Relaxed surfaces of CsSi3BP4 (P1)

Miller indices refer to the conventional cell with roughly a = 6.0 Å, b = 6.9 Å, c = 10.2 Å, alpha = 89.1°, beta = 77.7°, gamma = 90.0°. A slab's termination, or an adsorbate's site, needn't be the most stable one. Unless it was free, the lattice is the bulk crystal's, which may come from another functional.

A (001) slab (4 B, 4 Cs, 16 P and 12 Si atoms), relaxed in r2SCAN+rVV10 with the first 18 atoms held:
36
Lattice="5.9856 0 0 -0.0047 6.9224 0 0 0 36.3828" pbc="T T F"
Si 2.456 6.88 14.085
B 5.462 1.655 14.298
Si 2.503 3.335 14.319
Si 5.468 5.101 14.346
P 0.435 0.087 15.133
P 3.651 1.593 15.148
P 0.425 3.202 15.193
P 3.394 5.166 15.278
Cs 2.182 0.087 18.18
Cs 4.626 3.454 18.203
P 0.778 3.453 21.033
P 0.486 0.109 21.216
P 3.697 1.609 21.214
P 3.748 5.422 21.151
Si 4.69 3.514 21.99
Si 1.651 5.282 22.017
B 4.67 0.051 22.057
Si 1.677 1.747 22.268
Cs 0.164 0.147 8.491
P 4.564 3.314 11.038
P 1.558 5.274 11.176
P 1.519 1.493 11.272
P 4.286 6.881 11.277
Si 2.513 3.386 11.994
Si 5.453 5.122 12.033
B 2.469 6.833 12.075
Si 5.472 1.623 12.282
Si 4.634 0.086 24.077
B 1.676 1.786 24.284
Si 4.704 3.482 24.298
Si 1.672 5.263 24.332
P 2.636 0.226 25.145
P 5.831 1.72 25.082
P 2.619 3.358 25.138
P 5.587 5.309 25.253
Cs 0.621 3.343 27.892

A (001) slab (6 B, 6 Cs, 24 P and 18 Si atoms), relaxed in r2SCAN+rVV10 with the first 20 atoms held:
54
Lattice="5.9856 0 0 -0.0047 6.9224 0 0 0 46.3725" pbc="T T F"
Cs 2.182 0.087 18.18
Cs 4.626 3.454 18.203
P 0.778 3.453 21.033
P 0.486 0.109 21.216
P 3.697 1.609 21.214
P 3.748 5.422 21.151
Si 4.69 3.514 21.99
Si 1.651 5.282 22.017
B 4.67 0.051 22.057
Si 1.677 1.747 22.268
Si 4.651 0.094 24.075
B 1.667 1.792 24.288
Si 4.694 3.472 24.309
Si 1.673 5.238 24.335
P 2.626 0.224 25.123
P 5.842 1.729 25.138
P 2.616 3.338 25.183
P 5.585 5.302 25.267
Cs 4.373 0.224 28.169
Cs 0.832 3.59 28.193
Cs 0.148 0.151 8.479
P 4.563 3.306 11.018
P 1.554 5.274 11.161
P 1.517 1.482 11.26
P 4.281 6.873 11.267
Si 2.509 3.382 11.965
Si 5.45 5.113 12.019
B 2.467 6.826 12.073
Si 5.469 1.616 12.267
Si 2.455 6.872 14.088
B 5.458 1.65 14.285
Si 2.5 3.336 14.286
Si 5.465 5.088 14.333
P 0.427 0.072 15.102
P 3.641 1.6 15.116
P 0.43 3.198 15.164
P 3.396 5.152 15.25
P 2.952 3.603 31.088
P 5.88 1.752 31.244
P 5.921 5.56 31.172
P 2.666 0.248 31.253
Si 0.872 3.659 32.003
Si 3.835 5.433 32.04
B 0.857 0.186 32.083
Si 3.862 1.884 32.279
Si 0.825 0.225 34.103
B 3.859 1.925 34.297
Si 0.892 3.624 34.312
Si 3.856 5.406 34.356
P 2.026 1.863 35.091
P 4.816 0.37 35.174
P 4.797 3.497 35.16
P 1.782 5.447 35.271
Cs 2.788 3.468 37.911
